Relaxed structures from a DFT study of InP (F-43m); in compression along [100]

They can include metastable forms, forms that only their symmetry keeps from distorting, and reference structures, such as a clean host or a free molecule. Many lattices were held, and may come from another functional.

The crystal (InP), relaxed in r2SCAN with its compressive strain held at 0.8% and its other strains free:
{"group": "I-4m2", "cell": {"a": 4.188, "c": 5.859}, "sites": [["In", "2a", 0, 0, 0], ["P", "2d", 0, 0.5, 0.75]]}

The crystal (InP), relaxed in r2SCAN with its compressive strain held at 2% and its other strains free:
{"group": "I-4m2", "cell": {"a": 4.206, "c": 5.788}, "sites": [["In", "2a", 0, 0, 0], ["P", "2d", 0, 0.5, 0.75]]}

The crystal (InP), relaxed in r2SCAN with its compressive strain held at 4% and its other strains free:
{"group": "I-4m2", "cell": {"a": 4.238, "c": 5.67}, "sites": [["In", "2a", 0, 0, 0], ["P", "2d", 0, 0.5, 0.75]]}

The crystal (InP), relaxed in r2SCAN with its compressive strain held at 6% and its other strains free:
{"group": "I-4m2", "cell": {"a": 4.27, "c": 5.552}, "sites": [["In", "2a", 0, 0, 0], ["P", "2d", 0, 0.5, 0.75]]}

The crystal (InP), relaxed in r2SCAN with its compressive strain held at 8% and its other strains free:
{"group": "I-4m2", "cell": {"a": 4.304, "c": 5.434}, "sites": [["In", "2a", 0, 0, 0], ["P", "2d", 0, 0.5, 0.75]]}

The crystal (InP), relaxed in r2SCAN with its compressive strain held at 10% and its other strains free:
{"group": "I-4m2", "cell": {"a": 4.339, "c": 5.316}, "sites": [["In", "2a", 0, 0, 0], ["P", "2d", 0, 0.5, 0.75]]}

The crystal (InP), relaxed in r2SCAN with its compressive strain held at 12% and its other strains free:
{"group": "I-4m2", "cell": {"a": 4.374, "c": 5.198}, "sites": [["In", "2a", 0, 0, 0], ["P", "2d", 0, 0.5, 0.75]]}

The crystal (InP), relaxed in r2SCAN with its compressive strain held at 14% and its other strains free:
{"group": "I-4m2", "cell": {"a": 4.41, "c": 5.079}, "sites": [["In", "2a", 0, 0, 0], ["P", "2d", 0, 0.5, 0.75]]}

The crystal (InP), relaxed in r2SCAN with its compressive strain held at 16% and its other strains free:
{"group": "I-4m2", "cell": {"a": 4.446, "c": 4.961}, "sites": [["In", "2a", 0, 0, 0], ["P", "2d", 0, 0.5, 0.75]]}

The crystal (InP), relaxed in r2SCAN with its compressive strain held at 18% and its other strains free:
{"group": "I-4m2", "cell": {"a": 4.482, "c": 4.843}, "sites": [["In", "2a", 0, 0, 0], ["P", "2d", 0, 0.5, 0.75]]}

The crystal (InP), relaxed in r2SCAN with its compressive strain held at 20% and its other strains free:
{"group": "I-4m2", "cell": {"a": 4.519, "c": 4.725}, "sites": [["In", "2a", 0, 0, 0], ["P", "2d", 0, 0.5, 0.75]]}

The crystal (InP), relaxed in r2SCAN with its compressive strain held at 22% and its other strains free:
{"group": "I-4m2", "cell": {"a": 4.555, "c": 4.607}, "sites": [["In", "2a", 0, 0, 0], ["P", "2d", 0, 0.5, 0.75]]}

The crystal (InP), relaxed in r2SCAN with its compressive strain held at 24% and its other strains free:
{"group": "I-4m2", "cell": {"a": 4.592, "c": 4.489}, "sites": [["In", "2a", 0, 0, 0], ["P", "2d", 0, 0.5, 0.75]]}

The crystal (InP), relaxed in r2SCAN with its compressive strain held at 26% and its other strains free:
{"group": "I-4m2", "cell": {"a": 4.628, "c": 4.371}, "sites": [["In", "2a", 0, 0, 0], ["P", "2d", 0, 0.5, 0.75]]}

The crystal (InP), relaxed in r2SCAN with its compressive strain held at 28% and its other strains free:
{"group": "I-4m2", "cell": {"a": 4.665, "c": 4.253}, "sites": [["In", "2a", 0, 0, 0], ["P", "2d", 0, 0.5, 0.75]]}

The crystal (InP), relaxed in r2SCAN with its compressive strain held at 30% and its other strains free:
{"group": "I-4m2", "cell": {"a": 4.702, "c": 4.134}, "sites": [["In", "2a", 0, 0, 0], ["P", "2d", 0, 0.5, 0.75]]}

The crystal (InP), relaxed in PBEsol with its compressive strain held at 0.8% and its other strains free:
{"group": "I-4m2", "cell": {"a": 4.169, "c": 5.832}, "sites": [["In", "2a", 0, 0, 0], ["P", "2d", 0, 0.5, 0.75]]}

The crystal (InP), relaxed in PBEsol with its compressive strain held at 2% and its other strains free:
{"group": "I-4m2", "cell": {"a": 4.187, "c": 5.761}, "sites": [["In", "2a", 0, 0, 0], ["P", "2d", 0, 0.5, 0.75]]}

The crystal (InP), relaxed in PBEsol with its compressive strain held at 4% and its other strains free:
{"group": "I-4m2", "cell": {"a": 4.219, "c": 5.644}, "sites": [["In", "2a", 0, 0, 0], ["P", "2d", 0, 0.5, 0.75]]}

The crystal (InP), relaxed in PBEsol with its compressive strain held at 6% and its other strains free:
{"group": "I-4m2", "cell": {"a": 4.252, "c": 5.526}, "sites": [["In", "2a", 0, 0, 0], ["P", "2d", 0, 0.5, 0.75]]}

The crystal (InP), relaxed in PBEsol with its compressive strain held at 8% and its other strains free:
{"group": "I-4m2", "cell": {"a": 4.285, "c": 5.408}, "sites": [["In", "2a", 0, 0, 0], ["P", "2d", 0, 0.5, 0.75]]}

The crystal (InP), relaxed in PBEsol with its compressive strain held at 10% and its other strains free:
{"group": "I-4m2", "cell": {"a": 4.32, "c": 5.291}, "sites": [["In", "2a", 0, 0, 0], ["P", "2d", 0, 0.5, 0.75]]}

The crystal (InP), relaxed in PBEsol with its compressive strain held at 12% and its other strains free:
{"group": "I-4m2", "cell": {"a": 4.355, "c": 5.173}, "sites": [["In", "2a", 0, 0, 0], ["P", "2d", 0, 0.5, 0.75]]}

The crystal (InP), relaxed in PBEsol with its compressive strain held at 14% and its other strains free:
{"group": "I-4m2", "cell": {"a": 4.391, "c": 5.056}, "sites": [["In", "2a", 0, 0, 0], ["P", "2d", 0, 0.5, 0.75]]}

The crystal (InP), relaxed in PBEsol with its compressive strain held at 16% and its other strains free:
{"group": "I-4m2", "cell": {"a": 4.428, "c": 4.938}, "sites": [["In", "2a", 0, 0, 0], ["P", "2d", 0, 0.5, 0.75]]}

The crystal (InP), relaxed in PBEsol with its compressive strain held at 18% and its other strains free:
{"group": "I-4m2", "cell": {"a": 4.464, "c": 4.821}, "sites": [["In", "2a", 0, 0, 0], ["P", "2d", 0, 0.5, 0.75]]}

The crystal (InP), relaxed in PBEsol with its compressive strain held at 20% and its other strains free:
{"group": "I-4m2", "cell": {"a": 4.5, "c": 4.703}, "sites": [["In", "2a", 0, 0, 0], ["P", "2d", 0, 0.5, 0.75]]}

The crystal (InP), relaxed in PBEsol with its compressive strain held at 24% and its other strains free:
{"group": "I-4m2", "cell": {"a": 4.574, "c": 4.468}, "sites": [["In", "2a", 0, 0, 0], ["P", "2d", 0, 0.5, 0.75]]}

The crystal (InP), relaxed in PBEsol with its compressive strain held at 26% and its other strains free:
{"group": "I-4m2", "cell": {"a": 4.611, "c": 4.35}, "sites": [["In", "2a", 0, 0, 0], ["P", "2d", 0, 0.5, 0.75]]}

The crystal (InP), relaxed in PBEsol with its compressive strain held at 22% and its other strains free:
{"group": "I-4m2", "cell": {"a": 4.537, "c": 4.585}, "sites": [["In", "2a", 0, 0, 0], ["P", "2d", 0, 0.5, 0.75]]}

The crystal (InP), relaxed in RPBE with its compressive strain held at 0.8% and its other strains free:
{"group": "I-4m2", "cell": {"a": 4.266, "c": 5.968}, "sites": [["In", "2a", 0, 0, 0], ["P", "2d", 0, 0.5, 0.75]]}

The crystal (InP), relaxed in RPBE with its compressive strain held at 2% and its other strains free:
{"group": "I-4m2", "cell": {"a": 4.283, "c": 5.896}, "sites": [["In", "2a", 0, 0, 0], ["P", "2d", 0, 0.5, 0.75]]}

The crystal (InP), relaxed in RPBE with its compressive strain held at 4% and its other strains free:
{"group": "I-4m2", "cell": {"a": 4.314, "c": 5.776}, "sites": [["In", "2a", 0, 0, 0], ["P", "2d", 0, 0.5, 0.75]]}

The crystal (InP), relaxed in RPBE with its compressive strain held at 6% and its other strains free:
{"group": "I-4m2", "cell": {"a": 4.346, "c": 5.656}, "sites": [["In", "2a", 0, 0, 0], ["P", "2d", 0, 0.5, 0.75]]}

The crystal (InP), relaxed in RPBE with its compressive strain held at 8% and its other strains free:
{"group": "I-4m2", "cell": {"a": 4.379, "c": 5.535}, "sites": [["In", "2a", 0, 0, 0], ["P", "2d", 0, 0.5, 0.75]]}

The crystal (InP), relaxed in RPBE with its compressive strain held at 10% and its other strains free:
{"group": "I-4m2", "cell": {"a": 4.414, "c": 5.415}, "sites": [["In", "2a", 0, 0, 0], ["P", "2d", 0, 0.5, 0.75]]}

The crystal (InP), relaxed in RPBE with its compressive strain held at 12% and its other strains free:
{"group": "I-4m2", "cell": {"a": 4.448, "c": 5.295}, "sites": [["In", "2a", 0, 0, 0], ["P", "2d", 0, 0.5, 0.75]]}

The crystal (InP), relaxed in RPBE with its compressive strain held at 14% and its other strains free:
{"group": "I-4m2", "cell": {"a": 4.484, "c": 5.174}, "sites": [["In", "2a", 0, 0, 0], ["P", "2d", 0, 0.5, 0.75]]}

The crystal (InP), relaxed in RPBE with its compressive strain held at 16% and its other strains free:
{"group": "I-4m2", "cell": {"a": 4.52, "c": 5.054}, "sites": [["In", "2a", 0, 0, 0], ["P", "2d", 0, 0.5, 0.75]]}

The crystal (InP), relaxed in RPBE with its compressive strain held at 18% and its other strains free:
{"group": "I-4m2", "cell": {"a": 4.557, "c": 4.934}, "sites": [["In", "2a", 0, 0, 0], ["P", "2d", 0, 0.5, 0.75]]}

The crystal (InP), relaxed in RPBE with its compressive strain held at 20% and its other strains free:
{"group": "I-4m2", "cell": {"a": 4.594, "c": 4.813}, "sites": [["In", "2a", 0, 0, 0], ["P", "2d", 0, 0.5, 0.75]]}

The crystal (InP), relaxed in RPBE with its compressive strain held at 22% and its other strains free:
{"group": "I-4m2", "cell": {"a": 4.631, "c": 4.693}, "sites": [["In", "2a", 0, 0, 0], ["P", "2d", 0, 0.5, 0.75]]}

The crystal (InP), relaxed in RPBE with its compressive strain held at 24% and its other strains free:
{"group": "I-4m2", "cell": {"a": 4.668, "c": 4.573}, "sites": [["In", "2a", 0, 0, 0], ["P", "2d", 0, 0.5, 0.75]]}

The crystal (InP), relaxed in RPBE with its compressive strain held at 26% and its other strains free:
{"group": "I-4m2", "cell": {"a": 4.705, "c": 4.452}, "sites": [["In", "2a", 0, 0, 0], ["P", "2d", 0, 0.5, 0.75]]}

The crystal (InP), relaxed in RPBE with its compressive strain held at 28% and its other strains free:
{"group": "I-4m2", "cell": {"a": 4.742, "c": 4.332}, "sites": [["In", "2a", 0, 0, 0], ["P", "2d", 0, 0.5, 0.75]]}

The crystal (InP), relaxed in RPBE with its compressive strain held at 30% and its other strains free:
{"group": "I-4m2", "cell": {"a": 4.781, "c": 4.212}, "sites": [["In", "2a", 0, 0, 0], ["P", "2d", 0, 0.5, 0.75]]}
